Relaxed surfaces of Cu2CdGeSe3S (Cm)

Miller indices refer to the conventional cell with roughly a = 8.1 Å, b = 8.2 Å, c = 6.8 Å, beta = 125.9°. A slab's termination, or an adsorbate's site, needn't be the most stable one. Unless it was free, the lattice is the bulk crystal's, which may come from another functional.

A (021) slab (4 Cd, 8 Cu, 4 Ge, 4 S and 12 Se atoms), relaxed in r2SCAN+rVV10 with the first 16 atoms held:
32
Lattice="6.7576 0 0 -0.0514 8.0202 0 0 0 25.1091" pbc="T T F"
Cu 1.236 4.012 10.422
Cu 1.124 0.001 10.608
Cd 4.659 1.998 10.589
Ge 4.606 6.083 10.569
Se 2.299 6.033 11.181
Se 2.152 2.022 11.415
S 5.726 7.87 11.407
Se 5.816 4.216 11.456
Cu 5.576 8.006 13.653
Ge 2.239 2.057 13.801
Cu 5.463 3.995 13.84
Cd 2.241 5.993 13.821
Se 6.69 2.008 14.413
S 3.36 3.844 14.639
Se 6.491 6.017 14.647
Se 3.449 0.191 14.688
Ge 0.406 2.127 6.8
Cu 3.724 0.161 7.923
Se 4.929 2.103 7.904
Cu 3.565 3.956 7.944
Cd 0.434 6.014 8.008
Se 4.582 6.056 8.147
Se 1.442 0.327 8.215
S 1.412 3.791 8.173
Cu 3.224 4.007 16.952
Ge 6.562 6.064 17.062
Cu 3.088 7.992 17.116
Cd 6.476 1.996 17.154
Se 4.279 6.011 17.772
S 0.906 7.859 17.795
Se 4 2.009 17.932
Se 0.998 4.202 17.928

A (31-1) slab (5 Cd, 10 Cu, 5 Ge, 5 S and 15 Se atoms), relaxed in r2SCAN+rVV10 with the first 15 atoms held:
40
Lattice="6.7576 0 0 -0.4451 10.4738 0 0 0 26.3418" pbc="T T F"
Cd 4.214 9.801 10.978
Se 2.152 0.101 11.269
Cu 3.209 5.905 11.526
Se 1.031 6.94 11.728
Ge 2.239 2.322 12.139
Se -0.068 2.87 12.417
Cu 0.679 9.063 12.835
S 5.333 9.745 13.277
Cd -0.126 5.298 13.453
Se 4.124 6.071 13.744
Cu 5.627 1.402 14
Se 3.449 2.436 14.203
Ge 4.212 8.293 14.614
Se 1.905 8.841 14.891
Cu 3.097 4.559 15.309
Se 2.293 1.457 7.243
Ge 3.628 10.443 7.747
S 0.698 8.291 8.134
Cu 2.838 8.329 8.481
Se 6.412 4.691 8.621
Cd 1.885 3.419 8.853
Cu 0.857 10.445 8.91
Se 5.76 0.973 9.209
Ge -0.11 6.841 9.611
Se 4.306 7.337 9.982
Cu 5.546 3.151 10.271
S 3.396 3.767 10.815
S 1.011 5.272 15.638
Cd 2.469 0.785 16.109
Se 6.644 1.6 16.195
Cu 0.949 7.334 16.617
Se 5.389 8.493 16.721
Ge -0.082 3.846 16.984
Cu 5.072 0.291 17.339
Se 4.395 4.378 17.367
Cd 3.638 6.885 17.737
Cu 2.906 2.829 18.407
S 3.245 0.672 18.456
Se 1.374 6.692 18.919
Se 1.14 4.195 19.054

A (130) slab (5 Cd, 10 Cu, 5 Ge, 5 S and 15 Se atoms), relaxed in r2SCAN+rVV10 with the first 14 atoms held:
40
Lattice="6.7255 0 0 0.3704 10.5142 0 0 0 26.3354" pbc="T T F"
Cu 6.718 0.722 10.989
S 1.295 5.087 11.483
Ge 5.833 4.527 11.715
Se 6.975 9.13 12.144
Cu 4.723 8.333 12.442
Se 5.931 2.316 12.63
Cd 3.451 1.461 12.984
Se 4.61 6.026 13.113
Cu 2.358 5.252 13.465
S 3.66 9.617 13.96
Ge 1.473 9.057 14.192
Se 2.244 3.145 14.62
Cu 6.718 2.348 14.918
Se 1.571 6.846 15.107
Se 2.119 0.504 7.309
Se 1.844 3.001 7.5
Se 0.496 7.417 7.806
Cu 0.694 9.717 8.05
Cd 6.278 3.017 8.627
S 5.582 0.597 9.022
Cu 5.33 6.993 9.042
Ge 3.408 0.063 9.33
Se 4.616 4.723 9.632
Cu 2.244 3.735 9.821
Se 3.811 8.353 10.191
Cd 1.235 7.438 10.276
Se 2.224 1.523 10.766
Cd 5.742 6.134 15.449
Se 6.577 0.039 15.582
Cu 4.629 9.843 16.012
S 5.608 3.682 16.33
Ge 3.417 3.088 16.716
Se 4.629 7.739 17.216
Cu 2.341 6.773 17.497
Cd 1.855 10.116 17.556
Se 3.694 0.939 17.714
Cu 0.273 4.563 17.783
Se 2.498 4.518 18.35
Ge 6.383 6.745 18.638
S 1.347 8.17 19.015

A (22-3) slab (6 Cd, 12 Cu, 6 Ge, 6 S and 18 Se atoms), relaxed in r2SCAN+rVV10 with the first 16 atoms held:
48
Lattice="5.6787 0 0 0.0313 15.7599 0 0 0 24.5189" pbc="T T F"
Se 2.682 1.164 11.104
Se 2.925 4.943 11.316
Cd 1.427 7.116 11.281
S 2.949 9.17 11.337
Cu 1.511 10.907 11.311
Ge 1.39 14.935 11.269
Cu 1.331 3.146 11.424
Se 2.735 12.972 11.458
Se 5.53 11.101 13.061
Cd 4.243 1.294 13.238
Ge 4.206 9.112 13.226
S 0.087 3.347 13.294
Cu 4.327 5.084 13.268
Se 0.094 14.88 13.273
Se 5.551 7.149 13.415
Cu 4.178 13.083 13.381
Se 3.114 0.69 6.986
Se 2.795 8.771 7.123
Se 2.759 12.758 7.243
S 2.942 5.028 7.5
Cd 1.908 2.716 7.888
Cu 1.773 6.856 8
Cu 1.863 14.804 7.986
Ge 1.986 10.707 8.078
Cu 4.124 0.963 9.114
Se 5.459 7.071 9.188
Cu 3.867 9.006 9.24
Ge 4.232 5.007 9.303
Cd 4.369 13.049 9.325
Se 0.041 10.697 9.382
S 0.141 15.093 9.39
Se 5.502 2.99 9.499
Se 2.613 5.3 15.017
Ge 1.348 3.282 15.207
Se 2.917 8.953 15.225
Cd 1.399 11.062 15.228
S 2.825 13.276 15.204
Se 2.621 1.253 15.323
Cu 1.307 14.991 15.361
Cu 1.131 7.235 15.493
Ge 4.608 13.241 16.506
Cu 4.561 1.38 16.572
Cd 4.628 5.585 16.688
Cu 4.801 9.184 16.67
Se 0.113 3.257 17.213
Se 5.584 15.166 17.297
Se 5.521 11.285 17.378
S 0.207 7.492 17.5

A (010) slab (3 Cd, 6 Cu, 3 Ge, 3 S and 9 Se atoms), relaxed in r2SCAN+rVV10 with the first 8 atoms held:
24
Lattice="6.7255 0 0 -1.9949 6.4767 0 0 0 24.5773" pbc="T T F"
Se 5.931 0.842 11.211
Ge -0.892 3.235 11.211
S 1.295 3.842 11.211
Cd 1.456 6.394 11.211
Cu 2.358 3.236 13.105
Se 4.61 4.086 13.076
Cu 4.723 6.474 13.337
Se 2.244 0.848 13.367
Ge 3.523 0.018 6.957
Se 1.749 4.046 7.101
S 5.769 0.49 7.165
Cd -0.475 2.868 7.628
Se 2.334 0.813 9.011
Cu 0.09 0.01 9.101
Cu 2.319 3.197 9.273
Se 4.622 4.073 9.332
S 5.612 0.704 15.169
Se 1.441 4.083 15.153
Ge 3.44 0.013 15.282
Cd 5.597 3.3 15.485
Cu -1.74 6.244 16.634
Cu 2.812 3.067 16.77
Se 2.318 0.806 17.184
Se 4.576 4.215 17.661

A (221) slab (6 Cd, 12 Cu, 6 Ge, 6 S and 18 Se atoms), relaxed in r2SCAN+rVV10 with the first 16 atoms held:
48
Lattice="5.6787 0 0 0.091 15.6713 0 0 0 24.5061" pbc="T T F"
Se 0.154 10.868 11.126
Cu 1.556 8.912 11.18
Cu 1.346 0.958 11.294
Se 5.581 2.884 11.268
Cd 1.457 5.017 11.331
Se 5.575 7.155 11.296
Ge 1.45 12.867 11.27
S 0.193 14.752 11.412
Se 2.94 0.985 13.094
Cu 4.433 14.701 13.148
Ge 4.236 2.985 13.238
Se 2.78 8.673 13.236
Cu 4.223 6.747 13.262
Cd 4.334 10.806 13.299
Se 2.773 12.944 13.264
S 2.979 4.87 13.38
Se 5.424 11.267 6.996
Se 5.748 15.108 7.122
S 0.089 3.279 7.16
Se 5.557 7.036 7.309
Cu 0.908 13.073 7.847
Cu 1.06 5.093 7.93
Cd 1.087 9.332 7.912
Ge 0.862 1.421 7.985
Cu 4.598 3.102 9.07
Cu 4.433 10.825 9.107
Se 3.026 5.022 9.185
Ge 4.269 7.074 9.273
Se 2.757 12.683 9.289
Cd 4.315 14.762 9.338
Se 2.765 1.405 9.354
S 3.065 8.992 9.464
Se 0.214 6.736 15.051
Se 5.554 3.165 15.218
Ge 1.425 8.791 15.226
Se 5.733 14.418 15.178
Cd 1.385 1.046 15.255
Cu 1.805 4.819 15.327
S 0.235 10.73 15.316
Cu 1.641 12.532 15.371
Cu 4.063 10.67 16.488
Ge 3.903 14.513 16.618
Cu 3.701 2.703 16.665
Cd 3.83 6.475 16.674
Se 2.731 8.845 17.186
S 2.949 0.736 17.285
Se 2.964 12.551 17.361
Se 2.531 4.486 17.551

A (13-3) slab (7 Cd, 14 Cu, 7 Ge, 7 S and 21 Se atoms), relaxed in r2SCAN+rVV10 with the first 19 atoms held:
56
Lattice="10.4832 0 0 -2.8466 10.1283 0 0 0 25.7151" pbc="T T F"
Se 6.192 9.631 10.916
Cd -1.863 8.609 11.092
Se 7.176 2.796 11.178
Cu 9.313 1.771 11.669
Ge 7.113 5.07 11.927
Se 4.898 5.959 11.92
S 2.635 9.016 12.139
Cu 4.77 8.322 12.351
Se 3.157 2.393 12.566
Cd 5.585 1.371 12.742
Se 1.295 5.686 12.828
Cu 3.431 4.66 13.318
Ge 1.232 7.96 13.577
Se -0.984 8.849 13.57
S -0.4 1.778 13.788
Cu 1.735 1.083 14
Se 7.759 5.283 14.215
Cd -0.296 4.26 14.391
Se 5.897 8.576 14.477
S 9.627 0.318 7.195
Se 7.233 3.859 7.354
Se 5.612 7.057 7.837
Cd 9.242 2.609 8.236
Cu -1.899 10.127 8.26
Se 6.126 0.07 8.51
Ge 5.466 9.297 8.625
Cu 7.333 5.741 8.732
Cu 6.114 2.452 8.911
S 3.94 3.211 8.853
Se 1.501 6.721 8.876
Cd 3.854 5.743 9.378
Se -0.128 10.007 9.625
Cu 2.075 8.698 9.949
Ge 2.568 2.219 10.248
Se 0.333 3.155 10.291
S 8.589 6.107 10.53
Cu 0.373 5.594 10.586
Cu 8.046 7.566 14.99
Ge 8.628 0.732 15.211
Se 6.486 1.79 15.187
S 4.189 4.638 15.444
Cu 4.842 0.356 15.875
Cu 6.376 4.204 15.921
Se 1.896 8.162 15.889
Cd 4.317 7.09 16.036
Se 2.81 1.411 16.18
Cu 0.281 6.658 16.692
Se 0.724 4.413 16.858
Cd -1.895 10.01 17.005
S -1.683 7.479 17.156
Ge 3.104 3.677 17.318
Se 9.115 0.838 17.534
Cu 9.37 3.168 17.469
Ge 7.032 6.251 17.799
Se 7.31 4.01 18.126
Se 5.214 7.36 18.524

A (13-3) slab (7 Cd, 14 Cu, 7 Ge, 7 S and 21 Se atoms), relaxed in r2SCAN+rVV10 with the first 19 atoms held:
56
Lattice="10.4832 0 0 -2.8466 10.1283 0 0 0 25.7151" pbc="T T F"
Se 6.192 9.631 10.916
Cd -1.863 8.609 11.092
Se 7.176 2.796 11.178
Cu 9.313 1.771 11.669
Ge 7.113 5.07 11.927
Se 4.898 5.959 11.92
S 2.635 9.016 12.139
Cu 4.77 8.322 12.351
Se 3.157 2.393 12.566
Cd 5.585 1.371 12.742
Se 1.295 5.686 12.828
Cu 3.431 4.66 13.318
Ge 1.232 7.96 13.577
Se -0.984 8.849 13.57
S -0.4 1.778 13.788
Cu 1.735 1.083 14
Se 7.759 5.283 14.215
Cd -0.296 4.26 14.391
Se 5.897 8.576 14.477
S 9.649 0.325 7.186
Se 7.268 3.918 7.356
Se 5.599 7.086 7.825
Cd 9.249 2.613 8.215
Cu 0.966 0.005 8.256
Se 6.152 0.126 8.499
Ge 5.473 9.323 8.621
Cu 7.324 5.798 8.739
Cu 6.149 2.513 8.912
S 3.954 3.229 8.857
Se 1.501 6.742 8.97
Cd 3.862 5.76 9.378
Se -0.119 10.011 9.633
Cu 2.115 8.772 9.928
Ge 2.578 2.225 10.243
Se 0.331 3.132 10.288
S 8.584 6.107 10.539
Cu 0.336 5.544 10.6
Cu 8.048 7.57 14.99
Ge 8.629 0.731 15.213
Se 6.488 1.791 15.187
S 4.195 4.632 15.441
Cu 4.841 0.356 15.872
Cu 6.387 4.211 15.94
Se 1.894 8.16 15.888
Cd 4.312 7.09 16.033
Se 2.805 1.4 16.18
Cu 0.279 6.652 16.687
Se 0.728 4.407 16.858
Cd -1.901 9.983 16.987
S -1.691 7.453 17.156
Ge 3.102 3.668 17.309
Se 9.119 0.822 17.533
Cu 9.382 3.153 17.473
Ge 7.018 6.213 17.773
Se 7.319 3.979 18.142
Se 5.21 7.333 18.516

A (132) slab (7 Cd, 14 Cu, 7 Ge, 7 S and 21 Se atoms), relaxed in r2SCAN+rVV10 with the first 21 atoms held:
56
Lattice="10.4545 0 0 -2.8212 10.1308 0 0 0 25.8206" pbc="T T F"
Cu 5.398 6.216 10.927
S 6.864 4.524 11.2
Cd 1.598 7.578 11.365
Se 3.188 5.477 11.53
Cu -2.086 8.833 11.61
Se -0.845 6.795 12.016
Se 6.136 8.134 12.177
Ge 4.619 9.976 12.151
Cu 3.885 0.999 12.581
S 2.529 9.437 12.854
Cd 0.085 2.361 13.019
Se 1.675 0.26 13.183
Cu 6.855 3.615 13.264
Se 8.096 1.577 13.67
Se 4.623 2.916 13.831
Ge 3.105 4.759 13.805
Cu -0.45 5.912 14.234
S 1.015 4.22 14.508
Cd 6.205 7.274 14.672
Se 7.795 5.173 14.837
Cu 2.521 8.528 14.918
Se 5.71 3.489 7.18
S 2.044 4.682 7.658
Ge 4.169 4.939 7.959
Se -1.506 5.531 8.191
Cu 0.723 6.314 8.249
Ge 2.736 0.417 8.397
Se 4.927 7.082 8.638
Cd 7.519 7.573 8.778
Se 1.288 8.481 8.859
Cu 3.52 8.888 9.069
S -2.063 9.739 9.523
Cd 5.862 2.678 9.698
Cu 2.431 3.933 9.762
Se 7.505 0.599 9.86
Cu 9.772 1.207 9.867
Se 3.468 1.817 10.342
Se 0.142 3.252 10.536
Ge 8.979 5.016 10.507
Se 3.754 6.497 15.314
Se 0.283 7.853 15.481
Ge -1.226 9.75 15.489
Cu 8.201 0.825 16.001
S 7.053 9.279 16.031
Cd 4.764 1.766 16.319
Cu 0.96 3.368 16.686
Se 3.456 9.837 16.671
Se 2.219 1.272 17.003
Ge 7.603 4.31 17.095
Cu 3.9 5.008 17.148
Se 9.19 2.567 17.257
Cu 7.508 7.741 17.42
Cd 0.159 6.245 17.58
S 5.566 3.728 17.774
Se 1.967 4.684 18.387
Se 8.216 6.021 18.672

A (13-2) slab (5 Cd, 10 Cu, 5 Ge, 5 S and 15 Se atoms), relaxed in r2SCAN+rVV10 with the first 15 atoms held:
40
Lattice="6.7576 0 0 2.3152 12.4716 0 0 0 24.6443" pbc="T T F"
Ge 7.024 3.259 10.541
Se 6.885 11.59 10.776
Cu 3.654 1.297 11.22
S 3.754 9.493 11.346
Cd 2.635 11.781 11.58
Se 7.084 7.778 12.04
Cu 5.857 9.846 12.079
Se 3.843 5.952 12.246
Ge 2.633 7.985 12.619
Se 6.936 3.843 12.854
Cu 6.021 6.022 13.298
S 3.805 1.747 13.424
Cd 2.686 4.034 13.658
Se 0.377 0.032 14.118
Cu 5.908 2.1 14.157
S 8.044 12.14 7.192
Se 4.694 10.524 7.701
Se 8.163 8.706 8.162
Cu 3.22 12.205 8.345
Se 4.374 6.794 8.397
Cd 4.777 1.408 8.492
Ge 6.91 10.635 8.5
Cu 3.618 8.913 9.125
S 1.287 4.726 9.239
Cd 6.702 6.916 9.458
Cu 3.299 5.418 9.928
Se 1.478 1.188 10.099
Se 4.627 3.29 10.09
Se 6.12 10.657 14.344
Cu 8.403 10.57 14.717
Ge 2.694 0.298 14.814
Se 2.515 8.45 15.019
Cd 5.112 8.478 15.24
S 6.083 6.267 15.532
Cu 1.499 6.429 15.691
Se 2.728 4.594 16.279
Se 6.017 2.689 16.481
Cu 1.555 2.596 16.693
Se 2.936 0.792 17.036
Ge 5.123 4.817 17.225

A (11-1) slab (6 Cd, 12 Cu, 6 Ge, 6 S and 18 Se atoms), relaxed in r2SCAN+rVV10 with the first 22 atoms held:
48
Lattice="6.7576 0 0 -2.0243 10.3241 0 0 0 29.4423" pbc="T T F"
Se 4.57 0.934 11.552
Se 0.179 6.096 11.552
Cd 0.319 1.433 12.211
Cd 2.686 6.595 12.211
S 3.805 4.407 12.918
S -0.586 9.569 12.918
Cu -0.849 5.025 13.446
Cu 1.517 10.187 13.446
Se 0.377 3.116 14.244
Se 2.744 8.278 14.244
Ge 2.684 3.538 14.69
Ge 5.051 8.7 14.69
Se 3.894 1.527 15.167
Se -0.497 6.689 15.167
Cu 6.072 2.016 16.102
Cu 1.681 7.178 16.102
Se 2.597 5.004 16.572
Se -1.794 10.166 16.572
Cd 2.737 0.341 17.232
Cd 5.104 5.503 17.232
S -0.535 3.315 17.939
S 1.832 8.477 17.939
S 1.247 5.509 7.793
S 5.816 0.084 7.951
Cd 4.957 2.24 8.387
Cu 2.932 6.251 8.897
Cu 0.961 0.67 9.02
Se 0.404 9.173 8.98
Se 4.689 4.537 9.192
Ge 0.345 4.741 9.588
Ge 2.554 9.671 9.731
Se 1.489 2.64 10.158
Se 3.934 7.809 10.26
Cu 3.751 3.15 10.987
Cu -0.527 8.348 11.009
Cu 1.52 4.041 18.524
Cu 3.915 9.176 18.517
Se 2.697 2.048 19.236
Se 5.266 7.222 19.235
Ge 5.056 2.239 19.657
Ge 0.792 7.806 19.818
Se 2.146 5.779 20.151
Se 6.075 0.277 20.414
Cu 1.62 0.381 20.477
Cu 4.512 5.544 20.614
Cd 0.307 4.474 21.126
Se 4.861 3.551 21.747
Se 0.781 9.09 21.679

A (20-1) slab (3 Cd, 6 Cu, 3 Ge, 3 S and 9 Se atoms), relaxed in r2SCAN+rVV10 with the first 8 atoms held:
24
Lattice="6.7576 0 0 -1.9729 6.4632 0 0 0 24.6222" pbc="T T F"
Se 1.476 3.91 11.2
Cu 1.124 1.525 11.409
Cu 3.654 4.943 11.409
S 5.778 0.725 11.557
Ge 4.657 1.555 13.348
Se 2.35 0.942 13.394
Se 4.57 3.94 13.394
Cd 0.319 4.766 13.422
Se 5.933 0.61 6.972
S 1.369 3.989 7.553
Cu 0.892 1.843 7.85
Cu 3.283 5.072 7.85
Cd 4.859 1.405 9.187
Ge 0.277 4.797 9.306
Se 2.255 0.729 9.43
Se 4.746 4.094 9.43
Se 5.857 0.667 15.212
Cu 1.312 1.728 15.459
Cu 3.515 4.704 15.459
S 1.38 3.981 15.581
Cd 4.25 1.857 16.933
Se 2.028 0.727 17.514
Se 4.681 4.311 17.514
Ge 0.335 4.755 17.569

A (10-1) slab (4 Cd, 8 Cu, 4 Ge, 4 S and 12 Se atoms), relaxed in r2SCAN+rVV10 with the first 16 atoms held:
32
Lattice="6.777 0 0 0 8.0415 0 0 0 24.9662" pbc="T T F"
Cd 3.494 0 10.444
Ge 3.422 4.021 10.404
Cu 0.001 1.894 10.511
Cu 0.001 6.147 10.511
Se 5.738 4.021 11.014
S 5.885 0 11.349
Se 2.249 2.156 11.323
Se 2.249 5.886 11.323
Ge 5.821 0 13.618
Cu 2.399 2.127 13.725
Cd 5.893 4.021 13.657
Cu 2.399 5.915 13.725
Se 1.36 0 14.228
Se 4.648 1.865 14.537
Se 4.648 6.177 14.537
S 1.507 4.021 14.562
Ge 0.909 0 6.659
Se 3.167 0 7.75
Cu 4.3 2.013 7.829
Cu 4.3 6.029 7.829
Cd 0.914 4.021 7.912
Se 6.6 1.747 8.086
S 3.434 4.021 8.114
Se 6.6 6.295 8.086
Ge 1.477 4.021 16.865
Cd 1.645 0 16.971
Cu 4.816 1.939 16.977
Cu 4.816 6.103 16.977
Se 3.76 4.021 17.571
S 4.036 0 17.672
Se 0.329 2.161 17.772
Se 0.329 5.881 17.772

A (13-2) slab (5 Cd, 10 Cu, 5 Ge, 5 S and 15 Se atoms), relaxed in r2SCAN+rVV10 with the first 16 atoms held:
40
Lattice="6.7576 0 0 2.3152 12.4716 0 0 0 24.5358" pbc="T T F"
Se 4.666 10.799 10.533
Cu 1.124 0.396 10.571
Se 8.182 8.973 10.738
Ge 6.972 11.006 11.111
Se 4.518 6.864 11.346
Cu 3.603 9.043 11.79
S 1.387 4.768 11.917
Cd 7.025 7.055 12.15
Se 4.717 3.053 12.611
Cu 3.49 5.121 12.649
Se 1.476 1.227 12.816
Ge 7.024 3.259 13.19
Se 6.885 11.59 13.424
Cu 3.654 1.297 13.869
S 3.754 9.493 13.995
Cd 2.635 11.781 14.229
Se 2.045 9.686 6.798
S 5.772 7.682 7.843
Cd 4.161 9.544 8.202
Cu 8.394 11.267 8.311
Se 2.355 5.971 8.357
Cu 7.96 8.093 8.407
Se 5.838 4.176 8.663
Ge 4.631 6.176 9.029
Se 1.97 2.047 9.075
Cu 1.303 4.247 9.651
S 5.722 0.146 9.942
Cd 4.335 2.461 9.938
Se 7.168 7.928 14.661
Se 3.789 6.018 14.922
Cu 5.782 9.978 15.019
Cu 6.106 5.955 15.195
Cd 2.872 3.688 15.413
Se 6.998 3.766 15.555
Ge 2.696 8.215 15.697
S 4.008 1.552 16.154
Cu 6.233 1.583 16.164
Ge 5.207 12.071 16.504
Se 2.89 12.155 16.887
Se 6.491 10.413 17.272

A (31-2) slab (5 Cd, 10 Cu, 5 Ge, 5 S and 15 Se atoms), relaxed in r2SCAN+rVV10 with the first 14 atoms held:
40
Lattice="6.7576 0 0 0.3937 10.5089 0 0 0 26.217" pbc="T T F"
Cu 1.288 0.032 11.13
Se 0.377 6.085 11.438
Ge 2.684 6.669 11.628
S 1.438 2.051 12.122
Cu 3.542 2.846 12.292
Se 2.597 8.856 12.582
Cd 5.104 9.609 12.923
Se 3.894 5.131 13.008
Cu 6.072 6.006 13.596
Se 4.768 1.55 13.904
Ge 0.317 2.135 14.095
S 6.223 8.025 14.589
Cu 1.569 8.82 14.758
Se 0.23 4.321 15.048
S 5.731 0.78 7.18
Se 0.283 6.435 7.568
Cu 0.699 1.933 7.958
Se 1.508 4.166 7.971
Cd 1.961 8.206 8.546
Se 2.246 0.268 8.852
Ge 4.658 0.712 9.037
Cu 3.404 4.584 9.213
Cu 6.205 7.349 9.593
S 3.827 6.73 9.681
Se 4.64 2.862 10.169
Cd 0.443 3.637 10.366
Se 6.204 9.628 10.502
Se 1.552 0.599 15.449
Cd 2.794 5 15.367
Cu 3.792 1.365 16.142
Se 2.851 7.524 16.264
Ge 5.18 8.074 16.618
S 3.843 3.416 17.095
Cd 6.704 1 17.439
Cu 6.043 4.268 17.359
Se 4.904 10.187 17.687
Cu 1.515 6.491 17.833
Se 6.015 6.547 18.212
Ge 2.263 4.355 18.506
Se 0.441 2.922 19.056

A (131) slab (5 Cd, 10 Cu, 5 Ge, 5 S and 15 Se atoms), relaxed in r2SCAN+rVV10 with the first 14 atoms held:
40
Lattice="6.7576 0 0 -2.4694 12.442 0 0 0 24.5191" pbc="T T F"
Se -0.068 2.531 10.343
Cd -0.177 10.923 10.819
Se 3.449 0.848 11.08
Cu 3.045 8.999 11.356
Se 4.073 11.16 11.61
Ge -0.179 7.117 11.821
Cu 3.209 5.078 12.217
S 0.942 9.06 12.167
Se 4.272 7.228 12.426
Cd -0.126 3.178 12.902
Se 1.031 5.545 13.163
Cu 3.097 1.254 13.439
Se 4.124 3.415 13.693
Ge 4.161 11.814 13.905
Ge 2.291 10.321 7.157
Se 2.431 1.85 7.401
Cu 1.081 0.007 7.755
S 3.208 12.256 7.947
Se -0.086 10.501 8.174
Cu -1.191 8.592 8.737
Se 3.261 8.76 8.953
Cd 2.309 6.438 9.266
Se -0.3 6.537 9.455
Ge 2.243 2.354 9.62
Cu 5.497 4.428 9.818
Cu 5.591 0.335 10.09
S 3.325 4.344 10.073
S 0.99 1.36 14.301
Cu 0.596 9.448 14.374
Se 1.772 11.698 14.374
Cd 3.894 8.065 15.025
Se -1.44 10.314 15.31
Cu 0.719 6.126 15.543
Ge 4.141 4.421 15.936
Cd 4.317 1.106 16.028
Cu 0.554 2.711 15.993
Se 1.576 8.245 16.106
S 5.296 6.262 16.178
Se 1.919 4.447 16.759
Se 5.355 2.89 17.385

A (40-3) slab (6 Cd, 12 Cu, 6 Ge, 6 S and 18 Se atoms), relaxed in r2SCAN+rVV10 with the first 20 atoms held:
48
Lattice="8.0415 0 0 -4.0207 11.609 0 0 0 25.1629" pbc="T T F"
Se -2.156 8.447 10.469
Se 2.156 8.447 10.469
Cu 2.127 1.414 10.942
Cu 5.915 1.414 10.942
Se 0 0.275 11.138
S 4.021 0.324 11.5
Ge 0 4.731 11.786
Cd 4.021 4.789 11.844
Se 1.865 3.35 12.345
Se 6.177 3.35 12.345
Cu -2.127 7.926 12.818
Cu 2.127 7.926 12.818
Se 0 6.788 13.014
S 4.021 6.836 13.376
Ge 0 11.243 13.662
Cd 4.021 11.301 13.72
Se -1.865 9.862 14.221
Se 1.865 9.862 14.221
Cu 1.894 2.829 14.694
Cu 6.147 2.829 14.694
Se 0 10.319 7.186
Ge 4.021 3.303 7.478
S 4.021 10.404 7.743
Cu -1.999 11.288 7.715
Cu 1.999 11.288 7.715
Se 2.259 1.87 8.556
Se 5.782 1.87 8.556
Cd 0 3.01 8.687
Se 4.021 5.192 9.169
Cu -2.024 6.311 9.536
Cu 2.024 6.311 9.536
S 0 5.384 9.579
Cd 0 9.936 9.77
Ge 4.021 9.814 9.877
Se 4.021 1.685 14.886
S 0 1.718 15.281
Ge 4.021 6.089 15.558
Cd 0 6.299 15.736
Se 2.144 4.755 16.124
Se 5.897 4.755 16.124
Cu -1.936 9.14 16.562
Cu 1.936 9.14 16.562
Se 4.021 8.028 16.919
Cd 4.021 0.305 17.097
S 0 8.324 17.222
Ge 0 0.855 17.396
Se -2.228 11.087 18.057
Se 2.228 11.087 18.057

A (13-1) slab (10 Cd, 20 Cu, 10 Ge, 10 S and 30 Se atoms), relaxed in r2SCAN+rVV10 with the first 28 atoms held:
80
Lattice="10.4545 0 0 0.543 13.5431 0 0 0 26.7499" pbc="T T F"
S 3.862 3.138 11.265
S 4.134 9.91 11.265
Se 7.538 2.248 11.739
Cu 8.477 4.461 11.668
Se 7.809 9.019 11.739
Cu 8.748 11.232 11.668
Ge 1.773 3.286 12.138
Ge 2.044 10.058 12.138
Se 1.117 0.995 12.373
Se 1.388 7.766 12.373
Cu 5.328 2.186 12.691
Cu 5.599 8.958 12.691
Se 4.861 6.737 13.244
Se 5.133 13.509 13.244
Cd 9.128 0.938 13.39
Cd 9.399 7.71 13.39
S 8.469 5.354 13.739
S 8.74 12.125 13.739
Cu 2.629 6.677 14.142
Cu 2.9 13.448 14.142
Se 1.689 4.464 14.213
Se 1.961 11.235 14.213
Ge 6.379 5.502 14.612
Ge 6.65 12.274 14.612
Se 5.723 3.211 14.847
Se 5.994 9.982 14.847
Cu 9.934 4.402 15.164
Cu 10.205 11.174 15.164
Se 2.592 3.323 7.272
Ge 4.104 5.159 7.66
Se 3.04 10.805 7.725
Se 6.116 2.049 8.026
Se 6.362 8.829 7.998
Cu 6.224 4.314 8.441
S 9.678 0.81 8.742
S 9.964 7.693 8.686
Cu 6.916 10.873 8.703
Cd 0.585 2.873 8.815
Cd 0.948 9.716 8.786
Se 3.286 13.007 8.775
Cu 4.096 2.755 9.073
Se 3.16 6.867 9.129
Cu 4.183 9.157 9.095
Ge 7.648 1.161 9.612
Ge 7.902 7.967 9.573
Se 7.281 5.645 9.986
Cu 0.981 6.814 10.155
Se 7.396 12.495 10.159
Cu 1.392 13.487 10.161
Se 0.27 4.555 10.774
Se 0.504 11.32 10.825
Cd 4.769 12.384 10.84
Cd 4.73 5.598 10.883
Se 9.571 8.911 15.723
Se 9.11 2.154 15.767
Cd 3.503 10.02 15.929
Cd 3.294 3.282 15.969
S 2.306 0.884 16.168
S 2.665 7.59 16.186
Cu 7.32 9.014 16.648
Se 6.63 6.659 16.658
Se 6.631 13.457 16.702
Cu 6.879 2.368 16.792
Cu 4.318 13.05 17.046
Ge 0.251 1.002 17.207
Ge 0.602 7.708 17.237
Se 10.549 5.31 17.395
Cu 4.4 6.895 17.442
Se 10.665 12.179 17.389
Cd 8.144 11.584 17.78
Cd 8.023 4.625 17.859
Se 3.982 4.584 18.208
Se 3.906 11.12 18.345
Cu 1.778 3.812 18.361
Cu 1.659 10.545 18.377
S 6.011 3.277 18.644
Ge 5.129 8.981 18.621
S 7.307 9.502 18.865
Se 0.36 2.141 19.193
Se 0.609 8.696 19.279
